Relaxed structures from a DFT study of the gas-phase protolysis NbCl5 + N2H4 → Nb(NH2NH)Cl4 + HCl

They can include metastable forms and fragments. Learned potentials proposed many of the starting structures.

A free molecule (4 Cl, 3 H, 2 N and 1 Nb atoms, singlet), relaxed in ωB97X-D3(BJ):
10
pbc="F F F"
Nb -0.765 -0.459 -0.058
Cl -1.014 0.492 -2.142
Cl 0.463 -2.313 0.545
Cl -2.09 0.438 1.614
Cl -2.597 -1.841 -0.497
N 0.441 0.865 0.662
H 0.722 1.612 1.282
N 1.287 0.376 -0.316
H 1.471 0.995 -1.1
H 2.082 -0.166 0.009

The reactants' complex (5 Cl, 4 H, 2 N and 1 Nb atoms, singlet), relaxed in ωB97X-D3(BJ):
12
pbc="F F F"
Nb 1.113 0.633 0.34
Cl 3.053 1.776 0.383
Cl 0.017 1.741 2.059
Cl 1.641 -1.045 1.851
Cl -0.021 1.975 -1.181
Cl 1.638 -0.834 -1.381
N -0.92 -0.522 0.268
H -1.596 0.033 0.789
H -0.81 -1.377 0.81
N -1.572 -0.901 -0.964
H -0.882 -1.444 -1.478
H -1.66 -0.037 -1.496

An intermediate (5 Cl, 4 H, 2 N and 1 Nb atoms, singlet), relaxed in ωB97X-D3(BJ):
12
pbc="F F F"
Nb 0.541 1.223 -0.167
Cl 1.957 1.683 -1.87
Cl 0.1 2.925 1.256
Cl -1.332 1.747 -1.489
Cl 2.063 0.206 1.144
Cl 0.349 -2.798 1.318
N -0.811 -0.315 0.524
H -0.552 -1.061 1.251
H -1.811 -0.22 0.381
N -0.121 -0.779 -0.64
H -0.738 -0.941 -1.429
H 0.354 -1.671 -0.279
